Relaxed structures: Im-3m W(110) on Fd-3m HfMo2(111)

10 cells of W(110) on 3 of HfMo2(111), with [1-13] along [10-1]; the film is strained by +3.3% and +1.2% in the plane and −1.6% along its normal. The learned potential PET-MAD placed the film on the substrate, for up to three pairs of terminations. DFT then relaxed up to 6 Å on each side of the interface, with the rest of the substrate held and the rest of the film rigid, and the same atoms of each slab alone.

The interface (Hf18Mo36W60), relaxed in r2SCAN+rVV10:
114
Lattice="5.3282 0 0 -2.6641 13.8432 0 0 0 38.4" pbc="T T F"
Hf 2.669 1.548 7.08
Hf 0.005 6.162 7.08
Hf 2.669 10.777 7.08
Mo 0.009 0.001 7.496
Mo 2.673 4.616 7.496
Mo 0.009 9.23 7.496
Hf 0.009 3.083 8.012
Hf 2.673 7.697 8.012
Hf 0.009 12.312 8.012
Mo 1.337 0.77 9.612
Mo 4.001 0.77 9.616
Mo 2.668 3.074 9.614
Mo 1.337 5.385 9.616
Mo 4.001 5.384 9.612
Mo 0.004 7.688 9.614
Mo -1.327 9.999 9.616
Mo 1.337 9.998 9.612
Mo 2.668 12.303 9.614
Hf 0.003 3.079 11.241
Hf 2.667 7.694 11.241
Hf 0.003 12.308 11.241
Mo 2.665 1.537 11.764
Mo 0 6.151 11.764
Mo 2.664 10.765 11.764
Hf 0 0 12.307
Hf 2.664 4.614 12.307
Hf 0 9.229 12.307
Mo 1.326 2.297 13.925
Mo 3.986 2.305 13.924
Mo 0.011 4.617 13.93
Mo -1.31 6.924 13.932
Mo 1.354 6.926 13.919
Mo 2.679 9.244 13.947
Mo 1.324 11.533 13.949
Mo -1.346 11.529 13.956
Mo -0.025 13.835 13.95
Hf 2.689 4.622 15.554
Hf 0.035 9.23 15.574
Hf 2.596 13.84 15.575
Mo -0.008 3.085 16.076
Mo 2.749 7.702 16.081
Mo -0.072 12.302 16.121
Hf 0.08 6.136 16.645
Hf 2.561 1.561 16.66
Hf 2.652 10.773 16.724
Mo -0.157 1.597 18.225
Mo 3.97 3.857 18.215
Mo 2.789 6.09 18.207
Mo 1.611 8.423 18.246
Mo -1.673 13.147 18.217
Mo 1.336 3.867 18.261
Mo -1.01 8.33 18.276
Mo -0.025 10.73 18.331
Mo 1.007 13.219 18.285
W 2.345 1.731 20.255
W 0.297 5.981 20.257
W 4.751 0.349 20.54
W -0.087 3.172 20.543
W 2.732 4.544 20.529
W -1.543 10.106 20.485
W 1.508 11.436 20.47
W 3.213 7.371 20.551
W 0.775 8.73 20.594
W -0.803 12.81 20.576
W 3.724 2.459 22.637
W 4.241 5.25 22.639
W 0.848 1.092 22.658
W 1.322 3.856 22.669
W 1.79 6.612 22.666
W -0.596 8 22.709
W 2.364 9.399 22.71
W -0.018 10.777 22.709
W 2.93 12.157 22.704
W 0.567 13.549 22.699
W 4.667 0.406 24.869
W 2.263 1.787 24.856
W -0.149 3.162 24.856
W 2.787 4.545 24.857
W 0.373 5.919 24.858
W 3.296 7.303 24.873
W 0.909 8.693 24.88
W -1.486 10.08 24.879
W 1.456 11.475 24.879
W -0.938 12.86 24.878
W 0.784 1.085 27.064
W 3.715 2.47 27.064
W 1.317 3.854 27.064
W 4.248 5.238 27.064
W 1.85 6.623 27.064
W -0.548 8.007 27.064
W 2.383 9.391 27.064
W -0.015 10.776 27.064
W 2.916 12.16 27.064
W 0.518 13.544 27.064
W 4.651 0.393 29.26
W 2.253 1.777 29.26
W -0.144 3.162 29.26
W 2.786 4.546 29.26
W 0.389 5.93 29.26
W 3.319 7.314 29.26
W 0.921 8.699 29.26
W -1.476 10.083 29.26
W 1.454 11.467 29.26
W -0.944 12.852 29.26
W 0.793 1.083 31.368
W 3.724 2.468 31.368
W 1.326 3.852 31.368
W 4.256 5.236 31.368
W 1.859 6.621 31.368
W -0.539 8.005 31.368
W 2.392 9.389 31.368
W -0.006 10.774 31.368
W 2.924 12.158 31.368
W 0.527 13.542 31.368

The strained slab of Im-3m W(110) alone (W60), relaxed in r2SCAN+rVV10:
60
Lattice="5.3282 0 0 -2.6641 13.8432 0 0 0 24" pbc="T T F"
W 4.643 0.386 6.586
W 2.245 1.77 6.586
W -0.153 3.154 6.586
W 2.778 4.538 6.586
W 0.38 5.922 6.586
W 3.311 7.307 6.586
W 0.913 8.692 6.586
W -1.485 10.075 6.586
W 1.446 11.46 6.586
W -0.952 12.844 6.586
W 0.779 1.076 8.694
W 3.71 2.46 8.694
W 1.312 3.845 8.694
W 4.243 5.229 8.694
W 1.845 6.613 8.694
W -0.553 7.998 8.694
W 2.378 9.382 8.694
W -0.02 10.766 8.694
W 2.911 12.151 8.694
W 0.513 13.535 8.694
W 4.642 0.384 10.905
W 2.244 1.768 10.905
W -0.154 3.153 10.905
W 2.777 4.537 10.905
W 0.379 5.921 10.905
W 3.31 7.306 10.905
W 0.912 8.69 10.905
W -1.486 10.074 10.905
W 1.445 11.459 10.905
W -0.953 12.843 10.905
W 0.778 1.077 13.1
W 3.708 2.461 13.1
W 1.311 3.845 13.1
W 4.241 5.229 13.1
W 1.844 6.614 13.1
W -0.554 7.998 13.1
W 2.376 9.382 13.1
W -0.021 10.767 13.1
W 2.909 12.151 13.1
W 0.511 13.535 13.1
W 4.645 0.384 15.297
W 2.247 1.768 15.297
W -0.151 3.153 15.297
W 2.78 4.537 15.297
W 0.382 5.921 15.297
W 3.313 7.306 15.297
W 0.915 8.69 15.297
W -1.483 10.074 15.297
W 1.448 11.459 15.297
W -0.95 12.843 15.297
W 0.787 1.075 17.405
W 3.717 2.459 17.405
W 1.319 3.843 17.405
W 4.25 5.228 17.405
W 1.852 6.612 17.405
W -0.545 7.996 17.405
W 2.385 9.38 17.405
W -0.012 10.765 17.405
W 2.918 12.149 17.405
W 0.52 13.533 17.405

The interface (Hf18Mo36W60), relaxed in r2SCAN+rVV10:
114
Lattice="5.3282 0 0 -2.6641 13.8432 0 0 0 38.4" pbc="T T F"
Mo 1.289 0.737 7.247
Mo 4.044 0.738 7.247
Mo 1.38 5.352 7.247
Mo 3.953 5.351 7.247
Mo -1.284 9.967 7.247
Mo 1.289 9.966 7.247
Mo 2.661 3.127 7.256
Mo -0.003 7.741 7.256
Mo 2.661 12.356 7.256
Hf -0.001 3.077 8.722
Hf 2.664 7.692 8.722
Hf 0 12.306 8.722
Mo 2.664 1.537 9.303
Mo 0 6.152 9.303
Mo 2.664 10.766 9.303
Hf 5.326 0 9.84
Hf 2.662 4.615 9.84
Hf -0.002 9.229 9.84
Mo 1.331 2.306 11.441
Mo 3.998 2.306 11.441
Mo -0.002 4.61 11.439
Mo 1.334 6.921 11.441
Mo 3.996 6.92 11.441
Mo 2.663 9.224 11.439
Mo -1.331 11.535 11.441
Mo 1.331 11.535 11.441
Mo -0.002 13.839 11.439
Hf 0 0 13.058
Hf 2.664 4.614 13.058
Hf 0 9.229 13.058
Mo 0.008 3.072 13.599
Mo 2.652 7.683 13.602
Mo 0.007 12.304 13.589
Hf 2.692 1.537 14.166
Hf -0.025 6.146 14.169
Hf 2.658 10.765 14.162
Mo 1.24 8.488 15.744
Mo -0.021 10.756 15.741
Mo -1.31 13.069 15.746
Mo 0.055 1.497 15.775
Mo 1.347 3.845 15.768
Mo 3.987 3.84 15.766
Mo 2.587 6.138 15.79
Mo -1.386 8.468 15.782
Mo 1.386 13.085 15.77
Hf 2.786 1.505 17.499
Hf -0.154 6.154 17.499
Hf 2.631 10.785 17.535
Mo 2.596 4.654 18.093
Mo -0.184 9.274 18.12
Hf 0.026 12.273 18.131
Mo -2.534 13.789 18.131
Hf 0.101 3.014 18.155
Hf 2.404 7.761 18.154
W 1.772 0.478 20.267
W 2.374 3.18 20.287
W 0.051 4.676 20.348
W 3.007 5.993 20.342
W 0.582 7.352 20.343
W 3.563 8.808 20.348
W 1.114 10.117 20.261
W -1.373 11.524 20.342
W 1.571 12.903 20.325
W 4.685 1.788 20.415
W 3.291 1.133 22.508
W 0.916 2.534 22.521
W 3.85 3.924 22.52
W 1.487 5.28 22.53
W -0.898 6.695 22.517
W 2.024 8.071 22.508
W -0.377 9.455 22.503
W 2.534 10.838 22.494
W 0.121 12.213 22.494
W -2.285 13.6 22.503
W 1.854 0.445 24.705
W 4.788 1.833 24.698
W 2.398 3.211 24.702
W -0.003 4.61 24.703
W 2.938 5.995 24.704
W 0.544 7.379 24.698
W 3.474 8.766 24.703
W 1.073 10.146 24.701
W -1.333 11.527 24.694
W 1.592 12.91 24.7
W 3.331 1.145 26.897
W 0.933 2.529 26.897
W 3.864 3.914 26.897
W 1.466 5.298 26.897
W -0.932 6.682 26.897
W 1.999 8.067 26.897
W -0.399 9.451 26.897
W 2.532 10.835 26.897
W 0.134 12.22 26.897
W -2.264 13.604 26.897
W 1.869 0.453 29.093
W 4.8 1.837 29.093
W 2.402 3.221 29.093
W 0.004 4.606 29.093
W 2.935 5.99 29.093
W 0.537 7.374 29.093
W 3.468 8.759 29.093
W 1.07 10.143 29.093
W -1.328 11.527 29.093
W 1.603 12.912 29.093
W 3.34 1.143 31.201
W 0.942 2.527 31.201
W 3.872 3.912 31.201
W 1.475 5.296 31.201
W -0.923 6.68 31.201
W 2.007 8.065 31.201
W -0.39 9.449 31.201
W 2.54 10.833 31.201
W 0.143 12.218 31.201
W -2.255 13.602 31.201
